Relaxed point defects in In2Si2O7 (C2/m)

Each is one defect in a periodic cell, named by the atoms that it adds and removes. Nearby atoms may have rearranged, and its site needn't be the most stable one. Unless it was free, the lattice is the bulk crystal's, which may come from another functional.

O in place of one In atom (In15O57Si16, charge -3), relaxed in r2SCAN:
88
Lattice="4.5535 0 9.1895 6.6506 8.6334 0.0044 -6.6506 8.6334 -0.0044" pbc="T T T"
In -0.011 5.784 0.002
In -3.323 6.974 0
In 3.304 6.989 0.008
In -0.045 11.316 0.008
In -0.015 14.668 0.009
In -3.402 10.3 0.07
In 3.251 10.322 0.071
O -2.045 5.63 0.993
O 4.65 5.66 1.021
O 1.302 7.285 1.003
O 1.273 9.981 1.033
O 1.316 15.98 1.003
O -1.949 11.593 1.055
O 1.568 1.423 1.232
O 4.328 11.566 1.225
O -2.774 8.587 1.274
O 3.79 8.633 1.321
O 0.481 12.987 1.303
O 0.338 4.34 1.395
Si -2.351 4.336 1.945
Si 1.029 8.615 1.896
Si -5.566 8.709 1.908
Si -2.299 12.943 1.895
O 2.795 4.292 2.283
O -0.483 8.634 2.432
O 6.169 8.721 2.357
O 2.783 13.234 2.507
Si 1.222 4.293 2.692
Si -2.068 8.617 2.723
Si 4.608 8.675 2.723
Si 1.217 13.023 2.755
O -1.508 4.338 3.347
O -4.792 8.549 3.346
O 1.893 8.646 3.279
O -1.489 12.958 3.3
O 1 5.651 3.61
O -2.356 7.273 3.58
O 4.309 7.309 3.584
O -2.396 9.972 3.577
O 0.947 11.645 3.605
O 0.844 14.354 3.623
O 0.958 3 3.674
O 4.266 9.962 3.679
In 2.264 1.613 4.606
In -0.965 6.011 4.576
In 5.584 5.991 4.638
In 2.326 6.98 4.571
In 2.245 10.302 4.624
In -1.086 11.291 4.62
In 5.611 11.31 4.59
In 2.297 15.557 4.654
O 3.577 3.003 5.532
O 0.209 9.878 5.523
O 3.6 5.654 5.56
O 0.441 7.206 5.611
O 6.922 7.302 5.638
O 6.918 9.983 5.633
O 3.53 11.666 5.628
O 3.795 14.361 5.578
O 6.063 4.317 5.87
O 9.375 8.597 5.905
O 2.664 8.663 5.928
O 6.013 12.938 5.924
Si -0.017 8.541 6.448
Si 3.321 13.067 6.441
Si 3.318 4.313 6.496
Si 6.599 8.639 6.503
O -1.587 8.224 6.625
O 1.767 13.487 6.587
O 5.019 8.63 6.805
O 1.738 4.338 6.887
Si 0.322 13.026 7.221
Si 3.617 0.042 7.302
Si 3.498 8.618 7.329
Si 6.841 12.949 7.314
O 4.175 4.336 7.808
O 2.759 1.484 7.853
O 0.702 8.619 7.898
O 0.499 11.621 7.894
O 3.991 12.993 7.921
O 7.302 8.636 7.955
O 6.579 5.637 8.214
O -0.131 5.653 8.197
O 3.218 7.26 8.18
O 3.236 9.946 8.228
O 6.473 11.616 8.183
O 3.194 16.01 8.243
O 4.212 1.294 8.281

O in place of one In atom (In15O57Si16, charge -5), loosely relaxed in r2SCAN:
88
Lattice="4.5535 0 9.1895 6.6506 8.6334 0.0044 -6.6506 8.6334 -0.0044" pbc="T T T"
In -3.318 6.994 0.041
O -0.004 16.947 0.013
In -3.405 10.331 0.067
O -2.02 5.628 0.985
O 4.657 5.716 1.048
O 1.302 7.303 1.003
O 1.308 10.011 0.993
O -1.959 11.66 1.011
O 1.561 1.416 1.187
O -2.662 8.657 1.21
O 4.298 11.58 1.24
O 3.816 8.632 1.3
O 0.483 13.037 1.296
O 1.609 15.722 1.291
O 0.389 4.367 1.388
Si -5.71 8.619 1.591
Si -2.366 4.349 1.945
Si 1.053 8.661 1.868
Si -2.287 12.991 1.891
O 2.813 4.346 2.316
O -0.448 8.691 2.436
O 6.194 8.631 2.522
O 2.791 13.255 2.535
Si 1.237 4.324 2.71
Si -2.048 8.671 2.694
Si 4.606 8.654 2.715
Si 1.215 13.068 2.749
O -4.759 8.627 3.229
O -1.486 4.346 3.322
O 1.904 8.679 3.263
O -1.475 12.976 3.292
O -2.32 7.32 3.545
O -2.353 10.024 3.548
O 0.98 5.686 3.623
O 4.239 7.307 3.591
O 0.953 11.662 3.571
O 0.976 3.039 3.69
O 4.268 9.967 3.655
O 0.839 14.341 3.687
In 2.273 1.564 4.588
In -1.011 6.025 4.561
In 5.566 6.026 4.623
In 2.276 7.023 4.594
In 2.273 10.342 4.593
In -1.08 11.313 4.619
In 5.628 11.312 4.566
In 2.277 15.699 4.587
O 3.571 3.036 5.498
O 0.276 9.964 5.532
O 3.716 14.347 5.497
O 3.573 5.684 5.562
O 0.313 7.305 5.599
O 6.88 7.319 5.638
O 6.901 10.021 5.639
O 3.589 11.666 5.614
O 6.036 4.346 5.865
O 2.642 8.681 5.924
O 6.022 12.973 5.894
O 9.323 8.626 5.953
Si 3.335 13.074 6.435
Si 3.313 4.323 6.476
Si -0.053 8.652 6.474
Si 6.594 8.667 6.49
O 1.759 13.279 6.642
O -1.638 8.624 6.683
O 4.995 8.672 6.743
O 1.737 4.351 6.868
Si 6.922 4.355 7.238
Si 3.495 8.658 7.318
Si 6.837 12.992 7.294
Si 10.238 8.622 7.56
O 4.16 4.364 7.798
O 0.74 8.633 7.888
O 0.275 11.585 7.94
O 4.063 13.038 7.89
O 2.946 15.727 7.898
O 2.985 1.415 7.996
O 7.212 8.656 7.973
O -0.11 5.717 8.135
O 6.57 5.629 8.202
O 3.244 7.299 8.182
O 3.251 10.008 8.193
O 6.512 11.661 8.176
In 7.866 6.996 9.148
In 7.955 10.331 9.123
In 4.551 5.808 9.187
In 4.553 11.375 9.188
In 4.552 14.82 9.188

O in place of one In atom (In15O57Si16, charge +2, atomic moments summing to 2.6 μB), loosely relaxed in r2SCAN:
88
Lattice="4.5535 0 9.1895 6.6506 8.6334 0.0044 -6.6506 8.6334 -0.0044" pbc="T T T"
In 3.314 6.983 0.022
In -3.259 10.294 0.002
In -0.041 11.316 0.035
In 0.022 6.025 0.062
In 3.139 10.284 0.101
O -1.991 5.589 0.861
O 1.341 1.158 0.968
O 4.653 5.66 0.968
O 4.405 11.569 1.026
O 1.335 15.908 0.975
O 1.386 7.27 1.061
O 1.241 9.954 1.06
O -1.945 11.592 1.077
O -2.86 8.596 1.268
O 3.768 8.628 1.331
O 0.507 12.991 1.293
O 0.334 4.369 1.421
Si -2.333 4.317 1.828
Si 1.028 8.6 1.948
Si -2.31 12.965 1.871
Si 0.988 17.133 1.967
O 2.738 4.323 2.16
O -0.516 8.462 2.354
O 6.111 8.542 2.399
O 2.852 13.132 2.486
Si -2.088 8.558 2.697
Si 1.251 13.003 2.731
Si 1.265 4.303 2.797
Si 4.537 8.609 2.761
O -1.312 4.331 3.128
O -4.798 8.523 3.311
O 1.86 8.647 3.336
O -1.567 12.989 3.315
O -2.418 7.202 3.547
O 0.967 2.902 3.552
O -2.356 9.908 3.575
O 4.277 9.973 3.625
O 0.95 11.635 3.566
O 0.874 14.324 3.613
O 1.035 5.604 3.738
O 4.232 7.265 3.659
In 2.268 1.561 4.526
In -1.029 11.276 4.519
In -1.007 6.011 4.586
In 2.29 10.326 4.607
In 5.617 11.267 4.589
In 2.283 15.516 4.639
In 5.591 5.972 4.662
In 2.293 7.015 4.681
O 3.539 2.945 5.423
O 0.257 7.35 5.615
O 0.337 10.032 5.578
O 6.965 9.961 5.593
O 3.593 11.686 5.565
O 3.745 14.372 5.64
O 6.952 7.272 5.658
O 3.594 5.629 5.762
O 9.39 8.597 5.89
O 2.767 8.661 5.928
O 6.062 12.928 5.855
O 5.933 4.265 5.967
Si 3.194 4.191 6.351
Si 6.674 8.638 6.503
Si 0.011 8.715 6.478
Si 3.306 13.024 6.456
O 1.721 13.278 6.68
O -1.546 8.872 6.902
O 1.734 4.212 6.977
O 5.141 8.647 6.982
Si 3.576 0.036 7.245
Si 6.895 4.338 7.298
Si 3.573 8.642 7.334
Si 6.793 12.911 7.306
O 4.087 3.809 7.832
O 3.051 1.665 7.851
O 0.803 8.642 7.889
O 7.54 8.67 7.899
O 4.022 12.969 7.907
O -0.125 5.648 8.148
O 6.44 5.663 8.196
O 3.265 7.266 8.178
O 3.248 9.972 8.21
O 6.43 11.577 8.168
O 0.199 11.665 8.182
O 3.304 16.122 8.298
O 4.036 2.536 8.421
In 1.24 6.971 9.122
In 4.542 14.611 9.166

O in place of one In atom (In15O57Si16, charge -2, atomic moments summing to 0.9 μB), loosely relaxed in r2SCAN:
88
Lattice="4.5535 0 9.1895 6.6506 8.6334 0.0044 -6.6506 8.6334 -0.0044" pbc="T T T"
In 3.295 6.963 0.03
In 0.015 14.6 0.036
In -3.42 10.304 0.068
In 3.202 10.307 0.06
O -2.037 5.645 0.996
O 4.671 5.655 1.026
O 1.319 7.273 0.997
O 1.249 9.95 1.013
O -1.972 11.589 1.049
O 1.329 15.948 0.987
O 1.507 1.387 1.186
O 4.234 11.601 1.177
O -2.798 8.592 1.275
O 3.788 8.63 1.301
O 0.505 12.931 1.296
O 0.332 4.339 1.375
Si -2.379 4.352 1.934
Si 1.021 8.595 1.895
Si -5.578 8.669 1.89
Si -2.309 12.938 1.893
O 2.781 4.326 2.268
O 6.157 8.639 2.326
O -0.495 8.582 2.419
O 2.781 13.31 2.545
Si 1.21 4.315 2.677
Si -2.077 8.606 2.715
Si 4.597 8.648 2.713
Si 1.217 13.014 2.754
O -1.513 4.313 3.321
O -4.799 8.546 3.327
O 1.884 8.649 3.277
O -1.505 12.933 3.299
O 0.97 5.667 3.606
O -2.387 7.276 3.591
O 4.269 7.295 3.578
O -2.386 9.963 3.575
O 4.287 9.956 3.648
O 0.972 11.639 3.602
O 0.789 14.351 3.593
O 0.958 3.015 3.653
In 2.267 1.629 4.54
In -0.99 5.991 4.545
In 5.546 5.985 4.629
In 2.283 6.988 4.586
In 2.283 10.304 4.612
In -1.071 11.288 4.616
In 5.618 11.306 4.584
In 2.261 15.517 4.591
O 3.543 5.61 5.528
O 0.271 9.926 5.53
O 3.579 2.935 5.579
O 0.326 7.267 5.616
O 6.899 7.299 5.627
O 6.934 9.979 5.606
O 3.559 11.681 5.601
O 3.779 14.4 5.609
O 6.05 4.323 5.857
O 2.736 8.64 5.907
O 9.319 8.584 5.881
O 6.028 12.947 5.903
Si 3.324 13.065 6.439
Si 3.306 4.286 6.483
Si -0.001 8.62 6.47
Si 6.635 8.645 6.498
O 1.761 13.43 6.586
O -1.587 8.58 6.791
O 1.742 4.243 6.925
O 5.088 8.663 6.944
Si 6.95 4.387 7.222
Si 3.533 17.159 7.221
Si 3.522 8.615 7.339
Si 6.832 12.922 7.307
O 4.192 4.34 7.781
O 0.76 8.618 7.891
O 7.477 8.659 7.898
O 0.405 11.625 7.929
O 4.001 12.977 7.914
O 3.142 1.313 8.107
O -0.115 5.629 8.19
O 6.577 5.66 8.186
O 3.232 7.248 8.172
O 3.201 9.947 8.212
O 6.441 11.577 8.151
O 3.236 15.92 8.21
O 4.282 1.922 8.625
In 4.543 5.787 9.18
In 1.244 6.968 9.175
In 4.482 11.286 9.182

O in place of one In atom (In15O57Si16, charge -4, atomic moments summing to 0.9 μB), loosely relaxed in r2SCAN:
88
Lattice="4.5535 0 9.1895 6.6506 8.6334 0.0044 -6.6506 8.6334 -0.0044" pbc="T T T"
In -3.423 10.332 0.09
O 0.183 16.838 0.313
O -2.022 5.651 0.987
O 4.665 5.707 1.027
O 1.32 7.318 0.985
O 1.338 10.006 0.983
O -1.954 11.648 1.01
O -2.673 8.638 1.213
O 4.293 11.613 1.19
O 1.613 1.454 1.332
O 3.88 8.639 1.297
O 0.479 13.018 1.282
O 1.638 15.743 1.323
O 0.375 4.377 1.367
Si -5.643 8.664 1.801
Si -2.375 4.364 1.93
Si 1.064 8.666 1.862
Si -2.292 12.982 1.877
O 2.803 4.35 2.289
O -0.444 8.7 2.417
O 2.78 13.274 2.532
Si 1.228 4.345 2.682
Si -2.034 8.659 2.685
Si 4.615 8.696 2.744
O 6.216 8.776 2.661
Si 1.206 13.044 2.736
O -1.503 4.346 3.311
O -4.755 8.567 3.277
O 1.906 8.678 3.261
O -1.492 12.971 3.286
O -2.369 10.012 3.54
O 0.981 5.697 3.606
O -2.316 7.319 3.554
O 4.256 7.338 3.601
O 0.937 11.654 3.568
O 0.807 14.336 3.645
O 0.949 3.069 3.672
O 4.212 10.009 3.654
In 2.25 1.629 4.481
In -0.993 6.014 4.55
In 5.545 6.016 4.628
In 2.275 7.026 4.589
In 2.245 10.347 4.604
In -1.097 11.32 4.619
In 5.603 11.32 4.561
In 2.271 15.591 4.556
O 3.547 3 5.524
O 3.551 5.656 5.531
O 0.224 9.951 5.542
O 3.729 14.366 5.519
O 0.314 7.299 5.612
O 6.891 7.307 5.621
O 6.905 10.014 5.602
O 3.56 11.678 5.621
O 9.286 8.635 5.829
O 6.035 4.342 5.868
O 2.636 8.689 5.924
O 6.008 12.97 5.899
Si 3.323 13.078 6.438
Si 3.298 4.318 6.472
Si -0.079 8.637 6.481
Si 6.593 8.663 6.46
O 1.753 13.348 6.629
O -1.666 8.538 6.719
O 5.007 8.669 6.756
O 1.726 4.355 6.878
Si 6.928 4.374 7.238
Si 10.087 8.608 7.259
Si 3.498 8.664 7.311
Si 6.824 12.985 7.299
O 4.153 4.365 7.788
O 0.697 8.644 7.903
O 7.28 8.658 7.919
O 0.313 11.608 7.949
O 4.046 13.028 7.894
O 3.022 15.792 7.932
O 3.093 1.296 8.061
O -0.136 5.706 8.159
O 6.571 5.652 8.195
O 3.24 7.298 8.161
O 3.244 9.997 8.199
O 6.513 11.64 8.165
In 7.987 10.321 9.107
In 4.554 5.817 9.17
In 1.263 6.997 9.181
In 7.869 7.008 9.163
In 4.557 11.345 9.18
In 4.534 14.756 9.186

Si in place of one O atom (In16O55Si17, charge +2), loosely relaxed in r2SCAN:
88
Lattice="4.5535 0 9.1895 6.6506 8.6334 0.0044 -6.6506 8.6334 -0.0044" pbc="T T T"
In 3.296 10.25 0.039
In 0.005 2.401 0.145
In -0.042 5.907 0.074
O 1.213 16.107 0.791
O -1.837 11.796 0.917
O 4.876 5.858 0.978
O 1.244 7.281 1.038
O 1.328 9.972 1.032
O 4.612 11.559 1.025
O -1.987 5.633 1.077
O -2.717 8.502 1.238
O 0.571 13.029 1.234
O 3.76 8.579 1.281
O 0.461 4.191 1.392
Si 7.275 8.764 1.615
Si -2.154 13.139 1.778
Si -2.267 4.259 1.921
Si 1.046 8.63 1.915
O 2.896 4.757 1.954
Si -4.027 10.371 2.448
O 6.016 8.381 2.541
O -0.451 8.731 2.541
O 2.863 12.938 2.456
Si 1.475 4.401 2.619
Si -2.019 8.55 2.672
Si 1.276 12.997 2.691
Si 4.409 8.537 2.773
O -4.903 9.006 2.874
O -1.406 4.209 3.322
O 1.925 8.587 3.28
O -2.588 10.012 3.332
O -1.544 13.002 3.278
O 1.789 2.903 3.41
O 0.941 14.362 3.538
O -2.407 7.309 3.635
O 4.15 9.925 3.614
O 0.884 11.652 3.554
O 1.028 5.509 3.704
O 4.119 7.198 3.658
In -1.039 11.347 4.526
In 2.248 15.66 4.525
In -1.065 5.913 4.606
In 5.591 6.008 4.594
In 2.135 10.265 4.581
In 2.238 6.944 4.696
In 5.27 11.261 4.717
In 2.023 2.039 5.494
O 6.944 7.338 5.526
O 0.167 9.943 5.518
O 3.813 3 5.641
O 0.228 7.262 5.611
O 6.739 10.005 5.608
O 3.405 11.618 5.643
O 3.547 14.285 5.555
O 3.623 5.688 5.749
O 9.332 8.699 5.762
O 6.056 4.358 5.904
O 2.588 8.653 5.943
O 6.097 12.864 5.852
Si -0.069 8.633 6.482
Si 6.53 8.586 6.481
Si 3.217 13.002 6.51
Si 3.445 4.315 6.57
O 1.802 3.983 6.727
O 4.971 8.523 6.79
O -1.633 8.602 6.884
O 1.725 13.03 7.092
Si 10.097 8.623 7.224
Si 3.449 8.602 7.323
Si 6.895 12.872 7.271
Si 6.778 4.316 7.361
O 4.201 12.977 7.804
O 7.35 8.625 7.864
O 0.74 8.7 7.895
O 3.04 1.398 7.959
O 4.082 4.222 8.034
O 0.047 5.61 8.108
O 3.121 15.91 8.05
O 6.45 5.668 8.224
O 3.18 7.247 8.19
O 3.264 9.968 8.211
O 6.559 11.548 8.151
O -0.167 11.564 8.173
In 4.593 14.653 9.045
In 7.848 6.933 9.173
In 1.236 6.979 9.155
In 1.322 10.399 9.161
In 4.614 11.334 9.185

Si in place of one O atom (In16O55Si17, charge +4), loosely relaxed in r2SCAN:
88
Lattice="4.5535 0 9.1895 6.6506 8.6334 0.0044 -6.6506 8.6334 -0.0044" pbc="T T T"
In -0.026 6.046 0.063
In 3.304 10.287 0.087
O 1.264 15.91 0.811
O 4.816 5.775 0.928
O 4.643 11.638 1.003
O -1.878 11.688 0.986
O -1.924 5.716 1.071
O 1.251 7.351 1.053
O 1.364 10.06 1.089
O 0.5 13.035 1.211
O -2.858 8.497 1.269
O 3.787 8.589 1.275
O 0.472 4.235 1.355
Si -2.146 13.081 1.804
Si -2.248 4.347 1.896
Si 1.001 8.703 1.909
O 2.918 4.559 2.104
O 2.855 13.095 2.336
Si 0.818 16.205 2.311
O -0.534 8.878 2.416
Si -4.262 10.113 2.421
O 6.064 8.289 2.475
Si 1.44 4.308 2.64
Si 1.285 13.121 2.604
Si 4.469 8.527 2.738
Si -2.074 8.591 2.676
O -4.858 8.651 3.097
O 1.006 14.758 3.2
O 1.542 2.715 3.341
O -1.432 4.238 3.308
O 1.829 8.648 3.294
O -2.769 10.023 3.28
O -1.425 13.1 3.28
O 4.209 9.921 3.539
O 4.095 7.215 3.622
O 1.022 5.428 3.724
O -2.343 7.371 3.714
O 0.978 11.941 3.686
In 2.151 10.315 4.538
In -1.012 11.444 4.534
In -1.028 5.899 4.598
In 2.18 6.993 4.618
In 5.435 6.086 4.748
In 5.309 11.242 4.665
In 2.406 15.734 4.808
In 2.011 2.088 5.386
O 7.009 7.309 5.546
O 0.162 9.992 5.468
O 3.811 3.043 5.631
O 0.24 7.29 5.561
O 6.74 9.978 5.596
O 3.44 11.573 5.605
O 3.57 14.222 5.568
O 3.509 5.727 5.695
O 6.081 12.835 5.834
O 6.036 4.439 5.928
O 2.601 8.689 5.885
O 9.352 8.842 5.929
Si -0.037 8.662 6.43
Si 3.371 4.364 6.522
Si 6.564 8.59 6.498
Si 3.218 12.918 6.495
O 1.779 3.926 6.722
O 4.993 8.42 6.747
O -1.584 8.586 6.869
O 1.716 12.962 7.05
Si 3.459 8.612 7.26
Si 10.193 8.67 7.333
Si 6.865 12.84 7.257
Si 6.786 4.355 7.37
O 4.185 12.895 7.791
O 0.758 8.71 7.854
O 7.372 8.67 7.89
O 4.041 4.408 7.969
O 0.037 5.605 8.045
O 3.14 15.901 8.025
O 3.167 7.274 8.149
O 3.251 1.355 8.24
O 3.282 9.961 8.174
O 6.554 11.537 8.168
O -0.206 11.593 8.184
O 6.488 5.692 8.255
In 4.558 14.598 8.929
In 1.252 6.959 9.088
In 1.313 10.353 9.121
In 4.506 2.737 9.161
In 7.872 6.97 9.178
In 4.591 11.293 9.186

Si in place of one O atom (In16O55Si17, charge +6), loosely relaxed in r2SCAN:
88
Lattice="4.5535 0 9.1895 6.6506 8.6334 0.0044 -6.6506 8.6334 -0.0044" pbc="T T T"
In 3.316 10.304 0.102
In 3.293 7.071 0.195
O -5.587 9.719 0.372
O 4.673 5.64 0.926
O -1.795 5.787 0.877
O 4.634 11.713 0.977
O 1.297 7.313 1.132
O 1.169 9.937 1.058
O -2.026 11.551 1.064
O 0.614 4.281 1.252
O 4.149 8.68 1.254
O 0.454 12.948 1.256
O 1.592 15.762 1.369
Si -5.398 8.759 1.613
Si -2.165 4.464 1.788
Si -2.263 12.954 1.846
Si 0.713 8.632 1.911
O -3.778 9.241 1.936
O -0.972 8.518 2.102
O 2.906 13.459 2.089
O 2.949 4.417 2.533
O 6.58 8.729 2.583
Si 2.351 14.881 2.57
Si 1.336 4.284 2.707
Si 4.888 8.672 2.704
Si -2.437 8.696 2.799
Si 0.461 12.911 2.859
O -1.45 4.382 3.241
O -3.127 7.208 3.236
O -1.206 13.058 3.197
O 1.494 8.671 3.333
O 1.027 2.865 3.478
O 4.387 7.322 3.485
O 4.367 9.97 3.523
O 1.105 14.34 3.54
O 0.958 5.599 3.611
O 0.817 11.583 3.667
O -2.366 9.809 3.961
In 2.241 7.032 4.451
In 2.283 10.266 4.5
In 5.659 11.252 4.496
In -0.927 5.862 4.658
In 2.289 1.772 4.761
In 5.42 6.113 4.781
In -1.044 11.192 4.917
O 3.6 11.541 5.493
O 3.5 5.734 5.568
O 0.249 7.279 5.612
O 7.043 10.048 5.612
O 3.79 14.236 5.573
O 3.591 3.095 5.666
O 6.786 7.392 5.73
O 2.745 8.613 5.79
O 0.421 10 5.772
O 6.098 4.427 5.859
O 9.38 8.649 5.897
O 6.122 12.802 5.875
In 2.074 15.322 5.949
Si 3.413 12.843 6.393
Si 3.273 4.439 6.527
Si 0.015 8.612 6.532
Si 6.601 8.817 6.583
O 1.821 13.245 6.72
O -1.544 8.789 6.896
O 5.06 9.095 6.872
O 1.746 4.586 7.13
Si 3.528 8.738 7.2
Si 3.562 0.128 7.314
Si 6.909 4.429 7.287
Si 6.78 12.865 7.343
O 4.204 4.435 7.845
O 4.11 12.804 7.842
O 3.469 7.314 8.001
O 0.831 8.45 7.956
O 7.411 8.649 7.973
O 3.205 15.915 8.015
O 3.127 1.457 8.112
O -0.264 5.629 8.147
O 6.674 5.791 8.149
O -0.011 11.721 8.125
O 3.068 9.98 8.167
O 6.557 11.546 8.236
In 1.573 6.558 8.489
In 4.48 2.757 9.098
In 1.177 10.32 9.058
In 4.471 14.516 9.05
In 4.726 6.012 9.177
In 4.511 11.202 9.161

Si in place of one O atom (In16O55Si17, charge -2), loosely relaxed in r2SCAN:
88
Lattice="4.5535 0 9.1895 6.6506 8.6334 0.0044 -6.6506 8.6334 -0.0044" pbc="T T T"
In -0.015 11.278 0.047
In -3.352 10.306 0.08
O 1.388 7.351 0.932
O -2.031 5.66 0.955
O 4.697 5.698 0.966
O 1.363 9.993 1.023
O -1.956 11.675 1.012
O 4.527 11.659 0.972
O 1.349 15.711 1.001
O -2.719 8.478 1.276
O 3.887 8.616 1.27
O 0.457 12.95 1.291
O 0.383 4.531 1.36
Si 1.401 1.739 1.656
Si -2.335 4.353 1.872
Si 1.092 8.634 1.892
Si -2.303 13.01 1.865
Si 0.968 16.907 2.048
O 2.795 4.579 2.261
O -0.429 8.614 2.37
O 2.784 13.01 2.384
O 6.09 7.98 2.551
Si 1.243 4.545 2.731
Si -2.006 8.532 2.712
Si 4.56 8.498 2.745
Si 1.215 12.947 2.721
O -1.511 4.317 3.273
O 1.949 8.674 3.266
O -1.514 12.954 3.279
O 1.914 16.852 3.361
O 0.896 5.965 3.483
O -2.32 9.905 3.548
O -2.285 7.233 3.632
O 4.082 7.213 3.64
O 4.401 9.896 3.575
O 0.919 11.569 3.552
O 0.9 14.226 3.666
O 1.015 3.471 3.941
In 2.25 1.637 4.275
In 5.681 11.307 4.513
In -0.982 5.964 4.592
In 5.556 5.999 4.55
In 2.291 10.308 4.557
In -1.077 11.273 4.592
In 2.231 7.005 4.698
In 2.277 15.457 4.777
O 3.595 2.905 5.549
O 0.29 9.948 5.542
O 6.965 9.945 5.491
O 3.539 5.608 5.612
O 6.869 7.257 5.649
O 3.615 11.594 5.554
O 3.745 14.294 5.646
O 0.267 7.287 5.692
O 5.988 4.356 5.841
O 9.353 8.643 5.837
O 2.716 8.694 5.907
O 5.965 12.922 5.924
Si 3.284 4.233 6.447
Si 6.631 8.658 6.44
Si 3.341 12.932 6.442
Si -0.031 8.672 6.508
O 1.754 13.151 6.651
O 1.732 4.216 6.897
O -1.589 8.75 6.917
O 5.076 8.754 6.87
Si 6.88 4.342 7.201
Si 10.127 8.699 7.249
Si 3.527 8.68 7.312
Si 6.829 12.894 7.291
O 4.097 4.287 7.866
O 0.809 8.62 7.888
O 7.417 8.639 7.861
O 4.024 12.894 7.905
O 0.039 11.589 7.951
O 3.085 1.403 8.083
O -0.118 5.617 8.136
O 6.571 5.649 8.149
O 3.26 7.292 8.125
O 3.228 15.96 8.122
O 3.203 9.987 8.227
O 6.482 11.562 8.162
In 4.567 6.003 9.14
In 7.897 6.979 9.141
In 4.53 14.581 9.117
In 4.472 2.659 9.175
In 1.207 6.955 9.158
In 7.855 10.285 9.176

Si in place of one O atom (In16O55Si17, charge +3, atomic moments summing to 0.7 μB), loosely relaxed in r2SCAN:
88
Lattice="4.5535 0 9.1895 6.6506 8.6334 0.0044 -6.6506 8.6334 -0.0044" pbc="T T T"
In 0.046 11.3 0.004
In 0.009 2.547 0.115
In -0.024 5.975 0.065
In 3.299 10.278 0.055
O 1.252 15.914 0.809
O 4.817 5.783 0.914
O 1.234 7.342 1.038
O 4.55 11.637 1.023
O -1.844 11.708 0.99
O -1.943 5.696 1.058
O 1.368 10.045 1.082
O 0.538 13.047 1.191
O -2.809 8.468 1.257
O 3.783 8.577 1.276
O 0.48 4.295 1.386
Si -2.135 13.096 1.803
Si -2.273 4.342 1.905
Si 1.012 8.687 1.908
O 2.937 4.584 2.129
Si 0.809 16.24 2.3
O -0.511 8.873 2.447
Si -4.237 10.162 2.425
O 2.857 13.16 2.431
O 6.043 8.269 2.522
Si 1.275 13.132 2.607
Si 1.451 4.328 2.657
Si -2.056 8.583 2.672
Si 4.44 8.509 2.751
O -4.848 8.681 3.063
O 0.991 14.778 3.189
O -1.423 4.227 3.304
O 1.852 8.628 3.293
O -2.725 10.011 3.305
O -1.399 13.111 3.27
O 1.574 2.737 3.37
O 4.071 7.195 3.643
O 4.192 9.899 3.571
O -2.334 7.346 3.685
O 0.958 11.926 3.661
O 1.051 5.438 3.763
In 2.134 10.312 4.536
In -1.042 11.413 4.509
In -1.004 5.899 4.578
In 2.184 6.988 4.672
In 5.31 11.239 4.652
In 5.43 6.066 4.757
In 2.401 15.69 4.751
In 2.006 2.072 5.459
O 6.996 7.297 5.525
O 0.159 9.989 5.467
O 3.794 3.059 5.598
O 0.22 7.301 5.588
O 6.743 9.971 5.586
O 3.439 11.587 5.596
O 3.631 14.246 5.55
O 3.539 5.721 5.766
O 9.346 8.783 5.848
O 6.093 12.827 5.826
O 6.034 4.412 5.915
O 2.585 8.694 5.907
Si 6.548 8.572 6.474
Si -0.062 8.679 6.453
Si 3.24 12.948 6.47
Si 3.404 4.333 6.576
O 1.786 3.95 6.747
O 4.975 8.424 6.712
O -1.615 8.654 6.892
O 1.736 13.116 6.97
Si 6.816 4.365 7.346
Si 3.458 8.606 7.275
Si 10.136 8.701 7.293
Si 6.867 12.841 7.256
O 4.179 12.908 7.787
O 7.333 8.643 7.872
O 0.75 8.706 7.867
O 3.051 1.444 8.037
O 4.091 4.292 8.012
O 0.018 5.606 8.044
O 3.136 15.938 8.033
O 6.529 11.531 8.146
O 6.476 5.705 8.22
O 3.175 7.26 8.151
O 3.29 9.955 8.188
O -0.074 11.614 8.153
In 4.554 14.618 8.924
In 1.255 6.955 9.091
In 7.852 6.967 9.165
In 1.305 10.355 9.161
